Relaxed structures: Pbcn MgNb2O6(100) on Fd-3m Si(110)

3 cells of MgNb2O6(100) on 4 of Si(110), with [010] along [001]; the film is strained by +2.1% and −4.5% in the plane and +1.3% along its normal. The learned potential PET-MAD placed the film on the substrate, for up to three pairs of terminations. DFT then relaxed up to 6 Å on each side of the interface, with the rest of the substrate held and the rest of the film rigid, and the same atoms of each slab alone.

The interface (8 H, 18 Mg, 36 Nb, 108 O and 96 Si atoms), relaxed in r2SCAN+rVV10:
266
Lattice="0 5.431 0 -15.3612 0 0 0 0 57.6" pbc="T T F"
H -15.353 2.223 6.507
H -11.513 2.223 6.507
H -7.673 2.223 6.507
H -3.832 2.223 6.507
H -13.43 4.58 6.507
H -9.589 4.58 6.507
H -5.749 4.58 6.507
H -1.909 4.58 6.507
Si -13.434 0.02 7.722
Si -9.593 0.02 7.722
Si -5.753 0.02 7.722
Si -1.913 0.02 7.722
Si -15.353 1.355 7.724
Si -11.513 1.355 7.724
Si -7.672 1.355 7.724
Si -3.832 1.355 7.724
Si -15.355 2.723 9.623
Si -11.515 2.723 9.623
Si -7.675 2.723 9.623
Si -3.834 2.723 9.623
Si -13.434 4.077 9.621
Si -9.594 4.077 9.621
Si -5.754 4.077 9.621
Si -1.913 4.077 9.621
Si -13.439 0.004 11.537
Si -9.598 0.004 11.537
Si -5.758 0.004 11.537
Si -1.918 0.004 11.537
Si -15.357 1.359 11.535
Si -11.517 1.359 11.535
Si -7.677 1.359 11.535
Si -3.836 1.359 11.535
Si -11.521 2.716 13.45
Si -7.681 2.716 13.45
Si -3.84 2.716 13.45
Si 0 2.716 13.45
Si -13.441 4.073 13.45
Si -9.601 4.073 13.45
Si -5.76 4.073 13.45
Si -1.92 4.073 13.45
Si -13.441 0 15.37
Si -9.601 0 15.37
Si -5.76 0 15.37
Si -1.92 0 15.37
Si -11.521 1.358 15.37
Si -7.681 1.358 15.37
Si -3.84 1.358 15.37
Si 0 1.358 15.37
Si -11.521 2.716 17.29
Si -7.681 2.716 17.29
Si -3.84 2.716 17.29
Si 0 2.716 17.29
Si -13.441 4.073 17.29
Si -9.601 4.073 17.29
Si -5.76 4.073 17.29
Si -1.92 4.073 17.29
Si -13.441 0 19.21
Si -9.601 0 19.21
Si -5.76 0 19.21
Si -1.92 0 19.21
Si -11.521 1.358 19.21
Si -7.681 1.358 19.21
Si -3.84 1.358 19.21
Si 0 1.358 19.21
Si -11.521 2.716 21.131
Si -7.681 2.716 21.131
Si -3.84 2.716 21.131
Si 0 2.716 21.131
Si -13.441 4.073 21.131
Si -9.601 4.073 21.131
Si -5.76 4.073 21.131
Si -1.92 4.073 21.131
Si -13.441 0 23.051
Si -9.601 0 23.051
Si -5.76 0 23.051
Si -1.92 0 23.051
Si -11.521 1.358 23.051
Si -7.681 1.358 23.051
Si -3.84 1.358 23.051
Si 0 1.358 23.051
Si -3.847 2.716 24.937
Si -15.328 2.776 24.944
Si -1.918 4.066 24.923
Si -7.73 2.701 24.958
Si -5.78 4.033 24.959
Si -13.373 4.091 24.956
Si -11.475 2.678 25.077
Si -9.621 4.109 25.088
Si -1.9 0.04 26.768
Si -13.373 0.116 26.787
Si -7.747 1.25 26.795
Si -3.861 1.353 26.824
Si -15.346 1.386 26.856
Si -5.772 5.417 26.883
Si -11.44 1.417 27.166
Si -9.611 5.308 27.22
Si -0.046 3.144 28.387
Si -5.701 3.65 28.407
Si -2.014 4.248 28.733
Si -13.445 4.297 28.713
Si -7.608 2.396 28.777
Si -3.704 2.641 28.762
Si -11.602 2.914 29.167
Si -9.401 3.797 29.327
Mg -12.986 0.582 30.526
Mg -2.556 0.79 30.489
Mg -7.846 0.644 30.686
O -12.076 2.356 30.732
O -9.009 4.258 30.957
O -1.655 2.275 31.408
O -4.19 1.22 31.524
O -9.559 1.349 31.52
O -6.895 2.097 31.614
O -14.254 3.991 31.629
O -3.966 3.971 31.642
O -11.771 4.915 31.61
O -6.549 4.895 31.582
O -14.342 1.302 31.68
O -1.472 5.042 31.722
Nb -12.782 3.301 32.426
Nb -4.962 0.021 32.544
Nb -2.432 3.398 32.538
Nb -15.254 0.067 32.633
Nb -10.2 0.065 32.568
Nb -7.492 3.418 32.578
O -10.986 3.648 33.598
O -8.512 5.114 33.635
O -5.934 3.697 33.732
O -0.723 3.77 33.755
O -13.508 5.023 33.766
O -3.342 5.099 33.812
O -11.088 1.045 33.923
O -5.912 0.994 34.005
O -0.772 1.065 34.021
O -13.544 2.396 33.951
O -8.48 2.427 33.966
O -3.337 2.39 33.989
Nb -7.585 0.72 35.138
Nb -10.17 2.745 35.142
Nb -12.748 0.696 35.158
Nb -2.481 0.708 35.15
Nb -15.298 2.743 35.166
Nb -5.002 2.698 35.161
O -14.344 1.144 36.078
O -9.223 1.144 36.078
O -4.103 1.144 36.078
O -11.785 2.308 36.079
O -6.665 2.308 36.079
O -1.544 2.308 36.079
O -14.447 3.841 36.304
O -9.326 3.841 36.304
O -4.206 3.841 36.304
O -11.884 5.041 36.304
O -6.763 5.041 36.304
O -1.643 5.041 36.304
Mg -12.719 3.531 37.44
Mg -7.598 3.531 37.44
Mg -2.478 3.531 37.44
Mg -15.277 5.35 37.441
Mg -10.156 5.35 37.441
Mg -5.036 5.35 37.441
O -10.995 3.844 38.579
O -5.875 3.844 38.579
O -0.754 3.844 38.579
O -13.557 5.035 38.581
O -8.436 5.035 38.581
O -3.316 5.035 38.581
O -11.095 1.146 38.798
O -5.974 1.146 38.798
O -0.854 1.146 38.798
O -13.654 2.303 38.797
O -8.534 2.303 38.797
O -3.413 2.303 38.797
Nb -12.703 0.708 39.728
Nb -7.582 0.708 39.728
Nb -2.462 0.708 39.728
Nb -15.263 2.74 39.725
Nb -10.143 2.74 39.725
Nb -5.022 2.74 39.725
O -14.415 1.055 40.912
O -9.294 1.055 40.912
O -4.174 1.055 40.912
O -11.857 2.395 40.91
O -6.737 2.395 40.91
O -1.617 2.395 40.91
O -14.417 3.768 41.137
O -9.297 3.768 41.137
O -4.176 3.768 41.137
O -11.857 5.112 41.138
O -6.737 5.112 41.138
O -1.616 5.112 41.138
Nb -15.262 0.025 42.321
Nb -10.142 0.025 42.321
Nb -5.021 0.025 42.321
Nb -12.706 3.423 42.321
Nb -7.586 3.423 42.321
Nb -2.465 3.423 42.321
O -11.093 3.858 43.245
O -5.972 3.858 43.245
O -0.852 3.858 43.245
O -13.652 5.02 43.249
O -8.532 5.02 43.249
O -3.411 5.02 43.249
O -10.991 1.127 43.47
O -5.871 1.127 43.47
O -0.75 1.127 43.47
O -13.554 2.318 43.47
O -8.433 2.318 43.47
O -3.313 2.318 43.47
Mg -12.716 0.816 44.608
Mg -7.596 0.816 44.608
Mg -2.475 0.816 44.608
Mg -15.278 2.633 44.608
Mg -10.158 2.633 44.608
Mg -5.038 2.633 44.608
O -14.44 1.125 45.748
O -9.32 1.125 45.748
O -4.199 1.125 45.748
O -11.879 2.326 45.746
O -6.759 2.326 45.746
O -1.639 2.326 45.746
O -14.345 3.858 45.97
O -9.225 3.858 45.97
O -4.104 3.858 45.97
O -11.785 5.024 45.971
O -6.665 5.024 45.971
O -1.544 5.024 45.971
Nb -15.29 0.025 46.894
Nb -10.17 0.025 46.894
Nb -5.049 0.025 46.894
Nb -12.721 3.438 46.894
Nb -7.6 3.438 46.894
Nb -2.48 3.438 46.894
O -11.028 3.775 48.111
O -5.907 3.775 48.111
O -0.787 3.775 48.111
O -13.606 5.137 48.079
O -8.486 5.137 48.079
O -3.365 5.137 48.079
O -10.994 1.048 48.302
O -5.873 1.048 48.302
O -0.753 1.048 48.302
O -13.544 2.476 48.363
O -8.423 2.476 48.363
O -3.303 2.476 48.363
Nb -12.69 0.701 49.462
Nb -7.57 0.701 49.462
Nb -2.449 0.701 49.462
Nb -15.225 2.85 49.564
Nb -10.104 2.85 49.564
Nb -4.984 2.85 49.564
O -14.129 1.353 50.514
O -9.009 1.353 50.514
O -3.888 1.353 50.514
O -11.457 1.989 50.58
O -6.337 1.989 50.58
O -1.216 1.989 50.58
O -12.09 4.883 50.582
O -6.97 4.883 50.582
O -1.849 4.883 50.582
O -14.672 4.057 50.742
O -9.552 4.057 50.742
O -4.431 4.057 50.742
Mg -10.441 0.265 51.122
Mg -5.32 0.265 51.122
Mg -0.2 0.265 51.122

The strained slab of Pbcn MgNb2O6(100) alone (18 Mg, 36 Nb and 108 O atoms), relaxed in r2SCAN+rVV10:
162
Lattice="0 5.431 0 -15.3612 0 0 0 0 33.6" pbc="T T F"
Mg -12.964 0.443 6.665
Mg -7.844 0.443 6.665
Mg -2.724 0.443 6.665
O -12.07 2.08 7.094
O -6.95 2.08 7.094
O -1.829 2.081 7.094
O -14.607 1.267 7.246
O -9.487 1.266 7.246
O -4.367 1.267 7.247
O -13.978 4.157 7.248
O -8.857 4.157 7.248
O -3.737 4.157 7.248
O -11.533 4.796 7.312
O -6.412 4.796 7.311
O -1.292 4.796 7.312
Nb -12.621 3.294 8.268
Nb -7.5 3.294 8.268
Nb -2.38 3.294 8.268
Nb -15.213 0.02 8.368
Nb -10.092 0.02 8.369
Nb -4.972 0.02 8.368
O -10.949 3.679 9.459
O -5.829 3.679 9.459
O -0.708 3.679 9.459
O -13.524 5.098 9.525
O -8.404 5.098 9.525
O -3.284 5.098 9.525
O -11.019 1.018 9.748
O -5.899 1.018 9.748
O -0.778 1.018 9.748
O -13.559 2.376 9.721
O -8.438 2.376 9.721
O -3.318 2.376 9.721
Nb -12.69 0.694 10.929
Nb -7.57 0.694 10.929
Nb -2.45 0.694 10.929
Nb -15.241 2.712 10.932
Nb -10.121 2.712 10.932
Nb -5 2.712 10.932
O -14.307 1.13 11.855
O -9.187 1.13 11.855
O -4.066 1.13 11.855
O -11.749 2.294 11.855
O -6.628 2.294 11.855
O -1.508 2.294 11.855
O -14.41 3.827 12.08
O -9.29 3.827 12.08
O -4.169 3.827 12.08
O -11.847 5.027 12.081
O -6.727 5.027 12.081
O -1.606 5.027 12.081
Mg -12.682 3.518 13.217
Mg -7.562 3.518 13.217
Mg -2.442 3.518 13.217
Mg -15.24 5.336 13.217
Mg -10.12 5.336 13.217
Mg -4.999 5.336 13.217
O -10.959 3.83 14.356
O -5.838 3.83 14.356
O -0.718 3.83 14.356
O -13.52 5.021 14.358
O -8.4 5.021 14.358
O -3.28 5.021 14.358
O -11.058 1.132 14.574
O -5.938 1.132 14.574
O -0.817 1.132 14.574
O -13.617 2.289 14.574
O -8.497 2.289 14.574
O -3.377 2.289 14.574
Nb -12.666 0.694 15.504
Nb -7.546 0.694 15.504
Nb -2.425 0.694 15.504
Nb -15.226 2.726 15.501
Nb -10.106 2.726 15.501
Nb -4.986 2.726 15.501
O -14.378 1.041 16.689
O -9.258 1.041 16.689
O -4.138 1.041 16.689
O -11.821 2.381 16.687
O -6.701 2.381 16.687
O -1.58 2.381 16.687
O -14.38 3.754 16.914
O -9.26 3.754 16.914
O -4.14 3.754 16.914
O -11.82 5.098 16.914
O -6.7 5.098 16.914
O -1.58 5.098 16.914
Nb -15.225 0.01 18.098
Nb -10.105 0.01 18.098
Nb -4.985 0.01 18.098
Nb -12.67 3.409 18.098
Nb -7.549 3.409 18.098
Nb -2.429 3.409 18.098
O -11.056 3.844 19.022
O -5.936 3.844 19.022
O -0.815 3.844 19.022
O -13.616 5.006 19.025
O -8.495 5.006 19.025
O -3.375 5.006 19.025
O -10.954 1.113 19.247
O -5.834 1.113 19.247
O -0.714 1.113 19.247
O -13.517 2.304 19.246
O -8.397 2.304 19.246
O -3.276 2.304 19.246
Mg -12.68 0.801 20.385
Mg -7.559 0.801 20.385
Mg -2.439 0.801 20.385
Mg -15.242 2.619 20.384
Mg -10.121 2.619 20.384
Mg -5.001 2.619 20.384
O -14.404 1.111 21.525
O -9.283 1.111 21.525
O -4.163 1.111 21.525
O -11.843 2.312 21.523
O -6.722 2.312 21.523
O -1.602 2.312 21.523
O -14.309 3.844 21.747
O -9.188 3.844 21.747
O -4.068 3.844 21.747
O -11.749 5.01 21.747
O -6.628 5.01 21.747
O -1.508 5.01 21.747
Nb -15.254 0.011 22.671
Nb -10.133 0.011 22.671
Nb -5.013 0.011 22.671
Nb -12.684 3.424 22.67
Nb -7.564 3.424 22.67
Nb -2.443 3.424 22.67
O -10.991 3.761 23.887
O -5.871 3.761 23.887
O -0.751 3.761 23.887
O -13.569 5.123 23.855
O -8.449 5.123 23.855
O -3.329 5.123 23.855
O -10.957 1.034 24.078
O -5.837 1.034 24.078
O -0.716 1.034 24.078
O -13.507 2.462 24.139
O -8.387 2.462 24.139
O -3.266 2.462 24.139
Nb -12.653 0.687 25.238
Nb -7.533 0.687 25.238
Nb -2.413 0.687 25.238
Nb -15.188 2.836 25.34
Nb -10.068 2.836 25.34
Nb -4.948 2.836 25.34
O -14.092 1.339 26.291
O -8.972 1.339 26.291
O -3.852 1.339 26.291
O -11.421 1.975 26.357
O -6.3 1.975 26.357
O -1.18 1.975 26.357
O -12.054 4.869 26.359
O -6.933 4.869 26.359
O -1.813 4.869 26.359
O -14.636 4.043 26.519
O -9.515 4.043 26.519
O -4.395 4.043 26.519
Mg -10.404 0.251 26.898
Mg -5.284 0.251 26.898
Mg -0.164 0.251 26.898
